Relaxed structures: P63/mmc NbSe2(0001) on Cmc21 MoP2(010)

12 cells of NbSe2(0001) on 8 of MoP2(010), with [1-210] along [10-2]; the film is strained by +1.8% and −0.9% in the plane and −0.4% along its normal. The learned potential PET-MAD placed the film on the substrate, for up to three pairs of terminations. DFT then relaxed up to 6 Å on each side of the interface, with the rest of the substrate held and the rest of the film rigid, and the same atoms of each slab alone.

The interface (48 Mo, 24 Nb, 96 P and 48 Se atoms), relaxed in r2SCAN+rVV10:
216
Lattice="3.1557 9.9801 0 -12.6227 0 0 0 0 40.96" pbc="T T F"
P -11.051 3.589 6.693
P -7.896 3.589 6.693
P -4.74 3.589 6.693
P -1.584 3.589 6.693
P -7.896 8.579 6.693
P -4.74 8.579 6.693
P -1.584 8.579 6.693
P 1.571 8.579 6.693
Mo -9.47 4.972 8.045
Mo -6.314 4.972 8.045
Mo -3.158 4.972 8.045
Mo -0.003 4.972 8.045
Mo -9.47 9.962 8.045
Mo -6.314 9.962 8.045
Mo -3.158 9.962 8.045
Mo -0.003 9.962 8.045
P -11.048 1.905 8.094
P -7.892 1.905 8.094
P -4.737 1.905 8.094
P -1.581 1.905 8.094
P -7.892 6.895 8.094
P -4.737 6.895 8.094
P -1.581 6.895 8.094
P 1.575 6.895 8.094
P -11.048 4.399 9.777
P -7.893 4.399 9.777
P -4.737 4.399 9.777
P -1.581 4.399 9.777
P -7.893 9.389 9.777
P -4.737 9.389 9.777
P -1.581 9.389 9.777
P 1.574 9.389 9.777
Mo -9.472 2.489 10.009
Mo -6.316 2.489 10.009
Mo -3.16 2.489 10.009
Mo -0.005 2.489 10.009
Mo -9.472 7.479 10.009
Mo -6.316 7.479 10.009
Mo -3.16 7.479 10.009
Mo -0.005 7.479 10.009
P -11.051 1.008 11.214
P -7.896 1.008 11.214
P -4.74 1.008 11.214
P -1.584 1.008 11.214
P -7.896 5.998 11.214
P -4.74 5.998 11.214
P -1.584 5.998 11.214
P 1.571 5.998 11.214
P -9.467 3.476 12.306
P -6.311 3.476 12.306
P -3.156 3.476 12.306
P 0 3.476 12.306
P -9.467 8.466 12.306
P -6.311 8.466 12.306
P -3.156 8.466 12.306
P 0 8.466 12.306
Mo -11.045 0 13.505
Mo -7.889 0 13.505
Mo -4.733 0 13.505
Mo -1.578 0 13.505
Mo -7.889 4.99 13.505
Mo -4.734 4.99 13.505
Mo -1.578 4.99 13.505
Mo 1.578 4.99 13.505
P -9.467 1.903 13.775
P -6.311 1.903 13.775
P -3.156 1.903 13.775
P 0 1.903 13.775
P -9.467 6.893 13.775
P -6.311 6.893 13.775
P -3.156 6.893 13.775
P 0 6.893 13.775
P -9.467 4.398 15.323
P -6.311 4.398 15.323
P -3.156 4.398 15.323
P 0 4.398 15.323
P -9.467 9.388 15.323
P -6.311 9.388 15.323
P -3.156 9.388 15.323
P 0 9.388 15.323
Mo -11.045 2.495 15.594
Mo -7.889 2.495 15.594
Mo -4.734 2.495 15.594
Mo -1.578 2.495 15.594
Mo -7.889 7.485 15.594
Mo -4.733 7.485 15.594
Mo -1.578 7.485 15.594
Mo 1.578 7.485 15.594
P -9.467 0.981 16.792
P -6.311 0.981 16.792
P -3.156 0.981 16.792
P 0 0.981 16.792
P -9.467 5.971 16.792
P -6.311 5.971 16.792
P -3.156 5.971 16.792
P 0 5.971 16.792
P -11.042 3.5 17.886
P -7.888 3.503 17.882
P -4.73 3.506 17.878
P -1.573 3.501 17.884
P -7.882 8.492 17.879
P -4.729 8.49 17.889
P -1.578 8.486 17.886
P 1.579 8.488 17.876
Mo -12.619 0.001 19.096
Mo -9.461 0.002 19.114
Mo -9.466 4.994 19.113
Mo -6.308 4.997 19.112
Mo -3.149 4.994 19.111
Mo 0.005 4.99 19.114
Mo -3.152 9.979 19.12
Mo 0 9.977 19.1
P -11.048 1.913 19.325
P -7.892 1.915 19.32
P -4.724 1.916 19.312
P -1.568 1.909 19.315
P -7.883 6.909 19.322
P -4.731 6.909 19.334
P -1.58 6.901 19.329
P 1.578 6.903 19.319
P 1.578 9.383 20.926
P -11.041 4.411 20.975
P -7.889 4.417 20.962
P -4.718 4.408 20.958
P -1.565 4.402 20.973
P -7.891 9.397 20.953
P -4.73 9.397 20.984
P -1.571 9.378 20.961
Mo -9.459 2.484 21.085
Mo -6.304 2.497 21.062
Mo -3.151 2.482 21.073
Mo 0.003 2.466 21.097
Mo -9.466 7.468 21.08
Mo -6.311 7.47 21.099
Mo -3.153 7.462 21.113
Mo 0.004 7.459 21.094
P -7.879 1.139 22.336
P -4.723 1.127 22.304
P -1.584 1.051 22.34
P -11.044 1.087 22.352
P -7.897 6.094 22.36
P -4.726 6.071 22.358
P -1.557 6.074 22.376
P 1.586 6.099 22.376
Se -3.625 4.588 25.015
Se -10.499 2.933 25.106
Se -7.062 3.754 25.107
Se -6.021 7.097 25.123
Se -2.634 7.92 25.054
Se 0.818 8.736 25.101
Se -8.386 9.565 25.054
Se -8.14 0.386 25.181
Se -4.711 1.231 25.191
Se -1.244 2.141 25.163
Se -0.209 5.382 25.156
Se -9.448 6.21 25.171
Nb -5.045 3.279 26.743
Nb -4.075 6.496 26.743
Nb -0.74 7.364 26.734
Nb -2.729 0.739 26.772
Nb -11.964 1.486 26.779
Nb -8.593 2.383 26.765
Nb -1.801 4.065 26.793
Nb -10.893 4.835 26.832
Nb -7.466 5.746 26.784
Nb -9.798 8.23 26.757
Nb -6.546 9 26.8
Nb -3.012 9.798 26.808
Se -8.134 0.419 28.404
Se -4.702 1.271 28.401
Se -1.267 2.111 28.427
Se -7.049 3.738 28.371
Se -0.242 5.428 28.409
Se -9.427 6.256 28.429
Se -5.985 7.079 28.433
Se -2.614 7.879 28.437
Se 0.82 8.719 28.36
Se -10.495 2.89 28.451
Se -3.666 4.601 28.471
Se -8.405 9.571 28.483
Se -0.892 0.038 31.454
Se -10.097 0.869 31.454
Se -6.678 1.701 31.454
Se -3.259 2.533 31.454
Se 0.159 3.364 31.454
Se -9.045 4.196 31.454
Se -5.626 5.028 31.454
Se -2.207 5.859 31.454
Se 1.211 6.691 31.454
Se -7.993 7.523 31.454
Se -4.574 8.354 31.454
Se -1.155 9.186 31.454
Nb -2.825 0.582 33.097
Nb -12.029 1.414 33.097
Nb -8.61 2.245 33.097
Nb -5.192 3.077 33.097
Nb -1.773 3.909 33.097
Nb -10.977 4.74 33.097
Nb -7.558 5.572 33.097
Nb -4.14 6.404 33.097
Nb -0.721 7.235 33.097
Nb -9.925 8.067 33.097
Nb -6.506 8.899 33.097
Nb -3.088 9.73 33.097
Se -0.891 0.038 34.76
Se -10.094 0.869 34.76
Se -6.676 1.701 34.76
Se -3.257 2.533 34.76
Se 0.161 3.364 34.76
Se -9.043 4.196 34.76
Se -5.624 5.028 34.76
Se -2.205 5.859 34.76
Se 1.213 6.691 34.76
Se -7.991 7.523 34.76
Se -4.572 8.354 34.76
Se -1.153 9.186 34.76

The strained slab of P63/mmc NbSe2(0001) alone (24 Nb and 48 Se atoms), relaxed in r2SCAN+rVV10:
72
Lattice="3.1557 9.9801 0 -12.6227 0 0 0 0 23.04" pbc="T T F"
Se -8.09 0.363 6.742
Se -4.671 1.194 6.742
Se -1.253 2.025 6.74
Se -10.457 2.856 6.741
Se -7.039 3.688 6.741
Se -3.621 4.519 6.742
Se -0.201 5.352 6.741
Se -9.406 6.185 6.741
Se -5.989 7.016 6.743
Se -2.57 7.847 6.743
Se 0.85 8.678 6.74
Se -8.353 9.511 6.74
Nb -2.734 0.647 8.404
Nb -11.943 1.48 8.404
Nb -8.522 2.314 8.405
Nb -5.105 3.143 8.405
Nb -1.685 3.974 8.403
Nb -10.888 4.805 8.403
Nb -7.474 5.636 8.404
Nb -4.054 6.469 8.404
Nb -0.634 7.304 8.404
Nb -9.84 8.139 8.404
Nb -6.421 8.971 8.405
Nb -2.999 9.801 8.405
Se -8.089 0.362 10.046
Se -4.669 1.193 10.045
Se -1.251 2.024 10.046
Se -10.457 2.856 10.046
Se -7.038 3.688 10.047
Se -3.619 4.519 10.045
Se -0.2 5.351 10.043
Se -9.406 6.184 10.045
Se -5.988 7.015 10.044
Se -2.569 7.846 10.044
Se 0.851 8.677 10.046
Se -8.353 9.51 10.047
Se -0.817 0.097 12.994
Se -10.021 0.928 12.994
Se -6.602 1.76 12.994
Se -3.183 2.591 12.994
Se 0.235 3.423 12.994
Se -8.969 4.255 12.994
Se -5.55 5.087 12.994
Se -2.132 5.918 12.994
Se 1.287 6.75 12.994
Se -7.917 7.582 12.994
Se -4.498 8.413 12.994
Se -1.08 9.245 12.994
Nb -2.749 0.641 14.637
Nb -11.953 1.472 14.637
Nb -8.534 2.304 14.637
Nb -5.116 3.136 14.637
Nb -1.697 3.967 14.637
Nb -10.901 4.799 14.637
Nb -7.483 5.631 14.637
Nb -4.064 6.462 14.637
Nb -0.645 7.294 14.637
Nb -9.849 8.126 14.637
Nb -6.431 8.958 14.637
Nb -3.012 9.789 14.637
Se -0.815 0.097 16.3
Se -10.019 0.928 16.3
Se -6.6 1.76 16.3
Se -3.181 2.592 16.3
Se 0.237 3.423 16.3
Se -8.967 4.255 16.3
Se -5.548 5.087 16.3
Se -2.129 5.918 16.3
Se 1.289 6.75 16.3
Se -7.915 7.582 16.3
Se -4.496 8.413 16.3
Se -1.078 9.245 16.3
